Relaxed surfaces of AlPBe3Se3 (Pmn21)

Miller indices refer to the conventional cell with roughly a = 3.7 Å, b = 14.8 Å, c = 5.2 Å. A slab's termination, or an adsorbate's site, needn't be the most stable one. Unless it was free, the lattice is the bulk crystal's, which may come from another functional.

A (010) slab (2 Al, 6 Be, 2 P and 6 Se atoms), relaxed in r2SCAN with the first 6 atoms held:
16
Lattice="3.7203 0 0 0 5.2381 0 0 0 27" pbc="T T F"
Be 0 0 12.389
Se 1.86 3.953 12.405
Se 0 1.36 14.176
Be 1.86 2.658 14.248
P 1.86 3.829 16.04
Al 0 5.198 16.196
Se 0 1.28 6.871
Be 1.86 2.278 7.397
Be 0 0.019 8.711
Se 1.86 3.96 8.772
Se 0 1.323 10.579
Be 1.86 2.629 10.605
Al 1.86 2.606 18.062
P 0 1.233 18.164
Be 0 4.927 19.56
Se 1.86 3.917 20.128

A (010) slab (2 Al, 6 Be, 2 P and 6 Se atoms), relaxed in r2SCAN:
16
Lattice="3.7203 0 0 0 5.2381 0 0 0 26.964" pbc="T T F"
Se 0 1.337 6.87
Be 1.86 2.333 7.402
Be 0 0.058 8.696
Se 1.86 4.015 8.773
Se 0 1.4 10.539
Be 1.86 2.704 10.635
P 1.86 3.878 12.419
Al 0 0.011 12.563
Al 1.86 2.63 14.401
P 0 1.259 14.545
Be 0 0.085 16.329
Se 1.86 4.019 16.425
Se 0 1.396 18.191
Be 1.86 2.677 18.268
Be 0 4.952 19.562
Se 1.86 3.956 20.094

A (100) slab (6 Al, 18 Be, 6 P and 18 Se atoms), relaxed in r2SCAN:
48
Lattice="5.2381 0 0 0 14.8513 0 0 0 23.2208" pbc="T T F"
P 3.906 13.774 6.637
Se 3.96 2.932 6.84
Se 3.944 10.16 6.935
Se 3.938 6.529 6.951
Al 2.87 0.838 7.289
Be 2.931 12.048 7.351
Be 2.9 4.72 7.464
Be 2.917 8.356 7.488
Al 5.087 13.913 8.639
Be 5.196 2.839 8.747
P 1.124 1.044 8.765
Be 5.178 6.517 8.808
Be 5.167 10.156 8.787
Se 1.299 11.944 8.829
Se 1.248 4.685 8.861
Se 1.251 8.338 8.88
P 3.791 13.801 10.618
Al 2.481 0.892 10.689
Se 3.915 2.9 10.657
Be 2.557 4.697 10.719
Se 3.886 6.515 10.683
Be 2.571 8.347 10.72
Se 3.889 10.171 10.68
Be 2.59 12.027 10.706
Be 5.209 2.824 12.515
Se 1.27 4.68 12.541
Be 5.19 6.504 12.5
Se 1.267 8.337 12.538
Be 5.176 10.154 12.502
Al 5.1 13.959 12.531
P 1.172 1.051 12.603
Se 1.296 11.952 12.563
Se 3.87 6.514 14.34
Se 3.918 2.908 14.391
Be 2.548 4.696 14.434
Be 2.559 8.335 14.413
Se 3.867 10.167 14.359
Be 2.577 12.012 14.473
P 3.743 13.807 14.456
Al 2.468 0.938 14.582
Be 0.298 6.495 15.733
Be 0.281 10.131 15.757
Be 0.312 2.804 15.87
Al 0.25 14.014 15.932
Se 1.324 4.691 16.286
Se 1.319 8.322 16.27
Se 1.341 11.919 16.38
P 1.287 1.078 16.584

A (142) slab (12 Al, 36 Be, 12 P and 36 Se atoms), relaxed in r2SCAN with the first 32 atoms held:
96
Lattice="9.0995 0 0 3.0689 17.1448 0 0 0 23.4452" pbc="T T F"
P 6.794 15.191 10.67
Al 3.006 0.272 10.775
P 0.696 0.431 10.81
Be 6.071 4.623 10.849
Be 3.049 6.708 10.828
Se 9.88 6.71 10.84
Se 6.852 8.81 10.815
Be 9.12 8.821 10.811
Se 3.823 10.921 10.797
Be 6.084 10.917 10.772
Be 3.078 13.047 10.8
Se 9.909 12.979 10.773
Al 9.103 15.301 10.79
Se 6.854 2.519 10.92
Be 9.122 2.461 10.876
Se 3.81 4.599 10.859
P 3.752 14.121 12.525
Be 3.042 9.847 12.627
Se 6.867 11.909 12.628
Al 6.061 14.231 12.645
Al 3.033 16.346 12.63
Be 6.08 1.391 12.731
Se 0.768 3.529 12.714
Be 3.029 3.553 12.705
Se 6.838 5.64 12.695
Be 9.107 5.638 12.683
Se 3.81 7.74 12.67
Be 6.078 7.751 12.666
Se 9.881 9.851 12.652
Be 9.135 11.977 12.656
P 9.823 16.505 12.665
Se 3.812 1.449 12.775
P 0.703 0.175 6.747
P 6.717 2.56 6.833
Se 6.876 15.078 6.947
Se 9.857 12.991 7.032
Se 3.76 4.603 7.082
Se 9.828 6.665 7.089
Se 6.805 8.761 7.078
Se 3.782 10.859 7.057
Al 2.868 0.07 7.444
Al 8.874 2.192 7.387
Be 2.842 12.741 7.537
Be 8.99 14.928 7.508
Be 5.879 4.341 7.55
Be 2.821 6.449 7.618
Be 8.893 8.535 7.603
Be 5.874 10.64 7.584
Al 6.106 1.416 8.763
P 9.869 16.306 8.806
Al 3.086 16.42 8.831
P 3.786 1.533 8.948
Be 3.082 3.57 8.94
Be 6.086 7.768 8.948
Be 3.058 9.882 8.932
Se 6.864 12.006 8.95
Be 9.122 11.989 8.882
Se 3.867 14.078 8.908
Be 6.134 14.141 8.897
Se 6.837 5.665 9.013
Be 9.098 5.697 8.96
Se 3.816 7.78 9.01
Se 9.888 9.884 8.98
Se 0.807 3.601 9.057
P 9.801 13.078 14.388
Se 3.83 4.601 14.525
Se 9.905 6.698 14.497
Se 6.875 8.817 14.486
Be 9.135 8.789 14.523
Se 3.842 10.88 14.467
Al 9.068 15.303 14.542
Be 3.041 0.304 14.65
Se 6.854 2.488 14.551
Be 9.113 2.49 14.608
Be 6.097 4.599 14.579
Be 3.073 6.707 14.557
Be 6.116 10.947 14.639
Al 3.019 13.222 14.599
P 6.749 15.394 14.586
Se 0.774 0.363 14.655
Be 5.86 1.157 15.946
Be 2.85 3.256 15.92
Be 8.925 5.366 15.902
Be 5.916 7.473 15.888
Be 2.904 9.552 15.89
Al 8.785 11.764 15.957
Be 11.967 16.067 16.025
Al 5.77 13.884 16.063
Se 6.84 5.602 16.433
Se 3.824 7.687 16.419
Se 9.903 9.704 16.444
Se 3.781 1.39 16.475
Se 0.762 3.501 16.452
P 6.615 11.799 16.568
P 3.578 14.197 16.624
Se 9.866 16.436 16.552
